Relaxed structures from a DFT study of interstitial Al at the Frank partial of vacancy type in Si (Fd-3m)

They can include metastable forms and reference structures, such as a clean host or a free molecule. Learned potentials proposed many of the starting structures, and made any amorphous part.

The defect in the dipole's cell (AlSi616, charge +1), relaxed in r2SCAN:
617
Lattice="21.269 -20.057 -2.2998 19.0102 20.057 1.6686 0 0 15.3992" pbc="T T T"
Si 34.016 -6.041 -0.58
Si 34.021 -3.639 -0.603
Si 36.261 -2.784 -0.618
Si 31.846 -7.064 -0.544
Si 29.394 -3.654 -0.513
Si 22.975 -13.425 -0.359
Si 22.987 -11.086 -0.363
Si 29.707 -10.616 -0.443
Si 25.208 -10.26 -0.391
Si 25.196 -7.933 -0.39
Si 20.729 -7.302 -0.357
Si 27.375 -7.053 -0.431
Si 20.716 -4.996 -0.353
Si 27.357 -4.759 -0.414
Si 22.917 -4.232 -0.364
Si 18.608 -1.136 -0.371
Si 18.432 -17.281 -0.335
Si 20.703 -16.538 -0.344
Si 20.723 -14.193 -0.338
Si 16.202 -13.292 -0.3
Si 16.203 -10.936 -0.293
Si 18.482 -10.332 -0.328
Si 18.491 -8.016 -0.336
Si 14.013 -6.874 -0.293
Si 14.03 -4.541 -0.329
Si 16.337 -4.167 -0.344
Si 22.762 -1.95 -0.312
Al 28.171 -1.599 -0.255
Si 24.867 -1.106 -0.258
Si 11.755 -9.701 -0.194
Si 11.723 -7.315 -0.163
Si 7.349 -6.048 -0.084
Si 24.802 1.153 -0.12
Si 7.384 -3.633 -0.043
Si 9.655 -2.885 -0.048
Si 2.814 -0.386 0.044
Si 27.058 1.484 0.035
Si 7.309 0.433 0.131
Si 9.545 -0.352 0.242
Si 32.97 -0.383 1.202
Si 30.826 0.638 1.189
Si 32.855 -2.848 1.301
Si 13.185 -1.366 1.274
Si 39.697 -0.383 1.305
Si 37.451 0.393 1.283
Si 30.719 -6.397 1.412
Si 30.717 -3.995 1.382
Si 15.464 -1.137 1.431
Si 30.663 3.07 1.443
Si 32.931 3.731 1.379
Si 32.943 6.129 1.41
Si 26.363 -13.283 1.544
Si 26.384 -10.913 1.533
Si 28.571 -9.928 1.501
Si 28.596 -7.552 1.494
Si 24.095 -7.185 1.546
Si 26.275 -3.964 1.522
Si 15.431 1.128 1.528
Si 28.55 7.375 1.486
Si 28.516 9.759 1.517
Si 21.856 -17.295 1.579
Si 24.115 -16.503 1.572
Si 17.316 -14.118 1.618
Si 24.132 -14.143 1.565
Si 19.591 -13.428 1.593
Si 19.61 -11.09 1.594
Si 21.862 -10.337 1.569
Si 15.108 -10.082 1.641
Si 21.87 -8.005 1.568
Si 15.102 -7.74 1.627
Si 17.392 -7.238 1.593
Si 17.411 -4.941 1.582
Si 24.079 -4.857 1.56
Si 19.63 -4.228 1.576
Si 12.961 -3.651 1.594
Si 19.625 -1.923 1.561
Si 26.079 -1.636 1.641
Si 21.773 -1.151 1.616
Si 17.538 1.95 1.603
Si 26.248 4.605 1.647
Si 26.259 6.935 1.615
Si 21.791 10.36 1.649
Si 24.071 10.987 1.615
Si 24.084 13.347 1.625
Si 12.833 -10.625 1.714
Si 21.687 1.148 1.678
Si 17.356 4.228 1.677
Si 23.948 4.193 1.654
Si 12.772 4.416 1.739
Si 19.555 5.007 1.667
Si 19.541 7.313 1.674
Si 14.984 7.806 1.714
Si 21.779 8.041 1.653
Si 15.012 10.166 1.718
Si 17.24 11.042 1.687
Si 17.266 13.395 1.685
Si 19.523 14.185 1.663
Si 19.55 16.535 1.67
Si 21.825 17.289 1.661
Si 8.406 -6.988 1.824
Si 10.651 -6.361 1.787
Si 10.656 -3.945 1.835
Si 23.823 1.922 1.783
Si 12.796 6.793 1.755
Si 10.554 10.586 1.772
Si 3.966 -3.552 1.911
Si 6.238 -2.803 1.899
Si 27.706 0.124 1.927
Si 3.99 2.792 1.946
Si 10.692 3.137 1.933
Si 6.227 3.648 1.937
Si 6.235 6.04 1.912
Si 8.414 7.038 1.88
Si 6.191 -0.392 2.03
Si 3.953 0.401 1.981
Si 10.566 0.673 2.225
Si 29.746 -0.626 2.906
Si 12.609 -0.122 3.143
Si 34.01 -3.645 3.229
Si 29.583 -3.142 3.246
Si 36.255 -2.789 3.227
Si 36.319 -0.395 3.199
Si 34.094 0.42 3.152
Si 31.859 -7.101 3.326
Si 34.016 -6.049 3.265
Si 34.039 2.839 3.281
Si 36.306 3.575 3.268
Si 29.711 -10.631 3.418
Si 27.464 -6.819 3.419
Si 27.5 -4.433 3.433
Si 16.463 -1.899 3.376
Si 14.222 1.583 3.448
Si 29.627 4.055 3.378
Si 29.616 6.453 3.405
Si 31.87 7.048 3.354
Si 18.439 -17.277 3.516
Si 20.711 -16.528 3.507
Si 20.736 -14.178 3.513
Si 22.992 -13.395 3.493
Si 23.018 -11.044 3.489
Si 18.472 -10.343 3.524
Si 25.247 -10.18 3.46
Si 18.484 -8.025 3.516
Si 25.275 -7.821 3.462
Si 20.722 -7.308 3.498
Si 20.71 -5.001 3.501
Si 14.03 -4.54 3.521
Si 16.336 -4.167 3.506
Si 22.912 -4.239 3.495
Si 22.786 -1.954 3.536
Si 18.608 -1.137 3.476
Si 18.54 1.162 3.532
Si 27.333 3.683 3.55
Si 25.167 7.79 3.543
Si 25.164 10.132 3.533
Si 27.437 10.683 3.461
Si 16.182 -13.316 3.551
Si 16.191 -10.954 3.558
Si 14.013 -6.873 3.557
Si 24.902 -1.133 3.626
Si 20.68 1.935 3.594
Si 13.972 3.867 3.639
Si 20.652 4.241 3.586
Si 16.16 4.82 3.613
Si 22.869 4.963 3.58
Si 16.152 7.147 3.631
Si 22.883 7.263 3.574
Si 18.378 7.995 3.605
Si 18.393 10.328 3.607
Si 13.869 10.886 3.648
Si 20.646 11.098 3.58
Si 13.892 13.265 3.639
Si 20.67 13.437 3.583
Si 16.119 14.137 3.613
Si 22.947 14.144 3.557
Si 16.138 16.501 3.606
Si 18.399 17.297 3.598
Si 11.753 -9.701 3.657
Si 11.723 -7.316 3.687
Si 24.867 1.136 3.692
Si 11.66 7.485 3.693
Si 11.694 9.874 3.692
Si 7.348 -6.046 3.765
Si 7.383 -3.632 3.807
Si 9.654 -2.884 3.802
Si 9.557 6.311 3.804
Si 2.813 -0.386 3.894
Si 0.566 0.387 3.871
Si 27.145 1.374 3.851
Si 7.364 2.866 3.865
Si 9.546 3.882 3.852
Si 7.309 0.433 3.981
Si 9.545 -0.352 4.092
Si 30.725 0.386 4.928
Si 32.959 -0.416 5.04
Si 13.192 -1.366 5.126
Si 37.455 0.395 5.135
Si 30.706 -6.327 5.228
Si 30.722 -3.885 5.184
Si 32.897 -2.858 5.163
Si 39.699 -0.383 5.158
Si 30.622 2.932 5.229
Si 32.891 3.671 5.221
Si 28.57 -9.895 5.339
Si 28.605 -7.504 5.333
Si 15.473 -1.137 5.284
Si 32.917 6.09 5.26
Si 28.545 7.386 5.347
Si 21.861 -17.292 5.428
Si 24.118 -16.497 5.421
Si 24.138 -14.135 5.414
Si 19.592 -13.425 5.441
Si 26.366 -13.269 5.391
Si 19.616 -11.086 5.443
Si 26.391 -10.894 5.379
Si 21.87 -10.324 5.417
Si 21.887 -7.991 5.416
Si 17.388 -7.241 5.443
Si 24.114 -7.152 5.393
Si 17.409 -4.943 5.432
Si 24.116 -4.824 5.406
Si 19.628 -4.23 5.428
Si 26.307 -3.877 5.383
Si 12.961 -3.65 5.444
Si 19.629 -1.924 5.406
Si 15.428 1.127 5.378
Si 28.512 9.767 5.374
Si 17.314 -14.122 5.466
Si 15.103 -10.088 5.49
Si 15.099 -7.744 5.477
Si 21.778 -1.156 5.464
Si 21.713 1.143 5.514
Si 17.534 1.948 5.451
Si 17.357 4.227 5.527
Si 23.953 4.176 5.496
Si 26.253 4.568 5.477
Si 19.557 5.005 5.515
Si 26.262 6.91 5.451
Si 19.541 7.312 5.524
Si 21.779 8.039 5.502
Si 21.791 10.359 5.499
Si 17.24 11.042 5.536
Si 24.069 10.991 5.463
Si 24.083 13.35 5.474
Si 17.266 13.395 5.534
Si 19.522 14.185 5.513
Si 19.55 16.535 5.52
Si 21.824 17.289 5.511
Si 12.829 -10.634 5.563
Si 10.65 -6.36 5.636
Si 26.094 -1.585 5.564
Si 23.862 1.898 5.608
Si 12.771 4.417 5.59
Si 12.796 6.795 5.606
Si 14.984 7.807 5.565
Si 15.012 10.167 5.567
Si 10.562 10.562 5.637
Si 8.403 -6.982 5.675
Si 10.656 -3.944 5.685
Si 6.237 -2.804 5.75
Si 8.416 7.029 5.736
Si 3.964 -3.551 5.761
Si 27.698 0.133 5.848
Si 3.954 0.4 5.831
Si 3.992 2.79 5.797
Si 10.691 3.138 5.784
Si 6.228 3.645 5.789
Si 6.236 6.035 5.766
Si 6.192 -0.393 5.88
Si 10.565 0.674 6.074
Si 29.72 -0.67 6.799
Si 36.31 -0.393 7.044
Si 12.608 -0.119 6.991
Si 34.073 0.411 6.995
Si 34.021 -6.045 7.117
Si 34.031 -3.648 7.094
Si 29.581 -3.141 7.103
Si 36.266 -2.788 7.083
Si 34.029 2.827 7.127
Si 36.3 3.571 7.115
Si 31.845 -7.051 7.156
Si 16.48 -1.899 7.228
Si 29.624 3.995 7.188
Si 29.62 6.416 7.237
Si 31.865 7.035 7.201
Si 22.994 -13.391 7.341
Si 23.021 -11.039 7.336
Si 29.708 -10.606 7.258
Si 25.25 -10.172 7.308
Si 25.282 -7.813 7.308
Si 20.728 -7.303 7.344
Si 27.472 -6.81 7.27
Si 20.723 -4.996 7.347
Si 27.508 -4.431 7.282
Si 22.925 -4.225 7.339
Si 18.63 -1.139 7.334
Si 14.223 1.583 7.299
Si 27.434 10.692 7.311
Si 18.441 -17.277 7.362
Si 20.713 -16.526 7.354
Si 20.738 -14.176 7.36
Si 16.182 -13.316 7.398
Si 16.193 -10.954 7.406
Si 18.475 -10.341 7.372
Si 18.489 -8.023 7.364
Si 14.012 -6.873 7.406
Si 14.03 -4.54 7.37
Si 16.336 -4.166 7.355
Si 22.764 -1.944 7.405
Si 18.547 1.16 7.373
Si 20.688 1.929 7.427
Si 27.321 3.696 7.409
Si 20.654 4.237 7.434
Si 22.872 4.95 7.425
Si 22.885 7.254 7.419
Si 25.167 7.784 7.377
Si 25.163 10.129 7.374
Si 20.646 11.099 7.428
Si 20.67 13.438 7.433
Si 22.946 14.144 7.408
Si 18.396 17.297 7.447
Si 11.753 -9.701 7.504
Si 11.722 -7.315 7.535
Si 24.869 -1.12 7.478
Si 13.973 3.867 7.489
Si 16.161 4.821 7.462
Si 16.153 7.148 7.481
Si 18.378 7.996 7.454
Si 18.393 10.329 7.456
Si 13.871 10.886 7.499
Si 13.892 13.266 7.488
Si 16.12 14.136 7.464
Si 16.134 16.499 7.454
Si 7.348 -6.046 7.616
Si 24.843 1.145 7.564
Si 11.664 7.478 7.55
Si 11.701 9.864 7.553
Si 7.383 -3.632 7.658
Si 9.654 -2.884 7.652
Si 2.816 -0.386 7.744
Si 0.572 0.388 7.719
Si 27.118 1.405 7.702
Si 7.364 2.864 7.716
Si 9.547 3.878 7.705
Si 9.559 6.306 7.659
Si 7.309 0.432 7.832
Si 9.546 -0.353 7.942
Si 30.729 0.374 8.781
Si 32.963 -0.419 8.898
Si 30.718 -3.88 9.043
Si 32.896 -2.858 9.018
Si 13.189 -1.367 8.97
Si 39.701 -0.382 9.002
Si 37.458 0.395 8.976
Si 30.704 -6.319 9.085
Si 15.469 -1.136 9.126
Si 30.618 2.925 9.067
Si 32.889 3.667 9.068
Si 32.917 6.087 9.108
Si 26.366 -13.268 9.238
Si 26.391 -10.893 9.227
Si 28.57 -9.893 9.189
Si 28.604 -7.501 9.185
Si 24.117 -7.147 9.238
Si 26.31 -3.869 9.228
Si 15.436 1.128 9.226
Si 28.544 7.382 9.177
Si 28.513 9.765 9.214
Si 21.858 -17.291 9.277
Si 24.117 -16.496 9.27
Si 17.318 -14.117 9.313
Si 24.137 -14.134 9.262
Si 19.595 -13.422 9.289
Si 19.618 -11.083 9.291
Si 21.872 -10.32 9.265
Si 15.106 -10.084 9.337
Si 21.89 -7.988 9.263
Si 15.101 -7.741 9.324
Si 17.391 -7.238 9.29
Si 17.412 -4.941 9.279
Si 24.12 -4.818 9.253
Si 19.631 -4.229 9.274
Si 12.961 -3.651 9.293
Si 19.642 -1.924 9.277
Si 21.794 -1.157 9.346
Si 17.545 1.949 9.297
Si 26.241 4.607 9.318
Si 26.255 6.936 9.297
Si 21.781 8.038 9.347
Si 21.792 10.358 9.346
Si 24.071 10.986 9.31
Si 24.084 13.346 9.322
Si 12.831 -10.628 9.41
Si 26.107 -1.571 9.397
Si 21.685 1.143 9.366
Si 17.358 4.227 9.375
Si 23.947 4.182 9.357
Si 12.774 4.413 9.441
Si 19.558 5.004 9.363
Si 19.543 7.311 9.372
Si 14.985 7.807 9.415
Si 15.013 10.169 9.419
Si 17.241 11.042 9.387
Si 17.265 13.395 9.386
Si 19.522 14.185 9.364
Si 19.545 16.535 9.371
Si 21.822 17.289 9.362
Si 8.406 -6.987 9.524
Si 10.65 -6.36 9.485
Si 10.656 -3.944 9.534
Si 23.821 1.906 9.458
Si 12.801 6.789 9.46
Si 10.555 10.596 9.475
Si 3.965 -3.553 9.61
Si 6.237 -2.804 9.599
Si 3.992 2.794 9.646
Si 10.695 3.133 9.634
Si 6.228 3.651 9.637
Si 6.238 6.044 9.612
Si 8.415 7.045 9.58
Si 6.191 -0.393 9.731
Si 27.693 0.168 9.69
Si 3.954 0.402 9.681
Si 10.568 0.67 9.924
Si 29.7 -0.642 10.658
Si 12.612 -0.122 10.84
Si 34.103 0.413 10.836
Si 36.254 -2.788 10.939
Si 36.327 -0.394 10.89
Si 31.841 -7.061 11.007
Si 34.014 -6.044 10.973
Si 34.007 -3.644 10.96
Si 29.561 -3.127 10.96
Si 34.041 2.83 10.969
Si 36.307 3.575 10.96
Si 29.621 4.033 11.012
Si 31.867 7.044 11.046
Si 29.711 -10.625 11.098
Si 27.463 -6.815 11.122
Si 27.493 -4.432 11.134
Si 16.459 -1.899 11.074
Si 14.228 1.581 11.147
Si 29.616 6.441 11.075
Si 18.437 -17.274 11.213
Si 20.71 -16.526 11.205
Si 20.737 -14.177 11.209
Si 22.992 -13.394 11.189
Si 16.194 -13.301 11.246
Si 23.018 -11.043 11.184
Si 18.479 -10.335 11.22
Si 25.247 -10.178 11.156
Si 18.49 -8.018 11.212
Si 25.276 -7.82 11.155
Si 20.728 -7.301 11.19
Si 20.718 -4.994 11.195
Si 14.031 -4.54 11.219
Si 16.337 -4.167 11.204
Si 22.921 -4.231 11.185
Si 18.603 -1.135 11.177
Si 18.544 1.164 11.229
Si 27.315 3.768 11.247
Si 25.167 7.791 11.233
Si 25.163 10.132 11.227
Si 27.437 10.684 11.16
Si 16.198 -10.943 11.254
Si 14.013 -6.873 11.255
Si 22.823 -1.947 11.282
Si 24.951 -1.123 11.348
Si 20.686 1.937 11.288
Si 13.975 3.864 11.34
Si 20.65 4.243 11.286
Si 16.162 4.82 11.311
Si 22.866 4.966 11.277
Si 16.154 7.147 11.331
Si 22.883 7.265 11.271
Si 18.38 7.995 11.303
Si 18.394 10.328 11.306
Si 13.869 10.889 11.35
Si 20.647 11.097 11.278
Si 13.889 13.268 11.343
Si 20.671 13.436 11.282
Si 16.118 14.137 11.315
Si 22.947 14.141 11.257
Si 16.133 16.5 11.312
Si 18.396 17.298 11.301
Si 11.755 -9.699 11.353
Si 11.723 -7.314 11.385
Si 24.79 1.145 11.415
Si 11.661 7.487 11.393
Si 11.693 9.879 11.392
Si 7.349 -6.048 11.465
Si 7.383 -3.633 11.507
Si 9.654 -2.885 11.502
Si 27.031 1.494 11.471
Si 9.548 3.88 11.549
Si 9.559 6.308 11.5
Si 2.813 -0.386 11.593
Si 0.567 0.389 11.569
Si 7.365 2.865 11.563
Si 7.31 0.432 11.68
Si 9.546 -0.353 11.792
Si 30.821 0.52 12.51
Si 32.987 -0.404 12.735
Si 13.186 -1.366 12.824
Si 37.454 0.398 12.832
Si 30.693 -6.333 12.935
Si 30.672 -3.888 12.901
Si 32.859 -2.848 12.887
Si 39.698 -0.382 12.855
Si 30.659 2.999 12.872
Si 32.923 3.706 12.908
Si 28.572 -9.923 13.026
Si 28.597 -7.544 13.023
Si 15.465 -1.138 12.981
Si 32.931 6.114 12.956
Si 28.549 7.377 13.035
Si 21.856 -17.294 13.127
Si 24.115 -16.502 13.118
Si 24.133 -14.142 13.111
Si 19.593 -13.425 13.139
Si 26.364 -13.281 13.085
Si 19.613 -11.087 13.14
Si 26.384 -10.91 13.073
Si 21.866 -10.331 13.114
Si 21.878 -7.998 13.111
Si 17.391 -7.238 13.14
Si 24.105 -7.172 13.087
Si 17.411 -4.941 13.129
Si 24.097 -4.841 13.101
Si 19.63 -4.228 13.123
Si 26.292 -3.917 13.094
Si 12.961 -3.651 13.143
Si 19.616 -1.922 13.109
Si 15.433 1.126 13.078
Si 28.516 9.761 13.068
Si 17.317 -14.114 13.164
Si 15.107 -10.083 13.188
Si 15.101 -7.74 13.175
Si 21.761 -1.149 13.167
Si 21.693 1.151 13.226
Si 17.539 1.95 13.151
Si 17.357 4.228 13.227
Si 23.945 4.2 13.204
Si 26.244 4.611 13.186
Si 19.556 5.006 13.215
Si 26.258 6.938 13.155
Si 19.542 7.313 13.223
Si 21.78 8.041 13.201
Si 21.792 10.36 13.198
Si 17.24 11.042 13.236
Si 24.072 10.987 13.163
Si 24.084 13.347 13.174
Si 17.266 13.395 13.235
Si 19.522 14.184 13.213
Si 19.55 16.534 13.22
Si 21.825 17.288 13.211
Si 12.831 -10.626 13.261
Si 10.651 -6.361 13.336
Si 26.214 -1.568 13.312
Si 23.83 1.93 13.328
Si 12.772 4.417 13.288
Si 12.797 6.794 13.304
Si 14.985 7.807 13.264
Si 15.012 10.168 13.268
Si 10.553 10.588 13.324
Si 8.406 -6.987 13.374
Si 10.656 -3.945 13.385
Si 6.238 -2.804 13.449
Si 8.417 7.032 13.424
Si 3.966 -3.552 13.46
Si 3.953 0.4 13.529
Si 27.735 0.464 13.493
Si 3.991 2.791 13.494
Si 10.692 3.138 13.482
Si 6.228 3.647 13.484
Si 6.237 6.037 13.458
Si 6.191 -0.393 13.58
Si 10.566 0.674 13.774
Si 29.821 0.057 14.509
Si 36.313 -0.389 14.744
Si 12.608 -0.12 14.691
Si 34.085 0.43 14.694
Si 34.029 2.849 14.827
Si 36.302 3.577 14.814
Si 16.463 -1.899 14.926
Si 29.646 4.002 14.888
Si 29.624 6.419 14.933
Si 31.87 7.046 14.898
Si 14.224 1.583 14.997
Si 27.438 10.685 15.01
Si 18.542 1.163 15.08
Si 20.682 1.938 15.142
Si 27.327 3.758 15.119
Si 20.65 4.244 15.137
Si 22.866 4.967 15.131
Si 22.883 7.266 15.124
Si 25.168 7.789 15.091
Si 25.164 10.131 15.081
Si 20.647 11.098 15.129
Si 20.671 13.437 15.133
Si 22.948 14.143 15.107
Si 18.399 17.298 15.148
Si 13.972 3.867 15.188
Si 16.16 4.82 15.162
Si 16.153 7.148 15.18
Si 11.661 7.485 15.242
Si 18.379 7.995 15.154
Si 11.694 9.875 15.24
Si 18.393 10.328 15.156
Si 13.869 10.887 15.199
Si 13.89 13.267 15.192
Si 16.119 14.137 15.164
Si 16.138 16.501 15.158
Si 0.567 0.387 15.419
Si 7.364 2.867 15.414
Si 9.546 3.882 15.401
Si 9.557 6.311 15.352
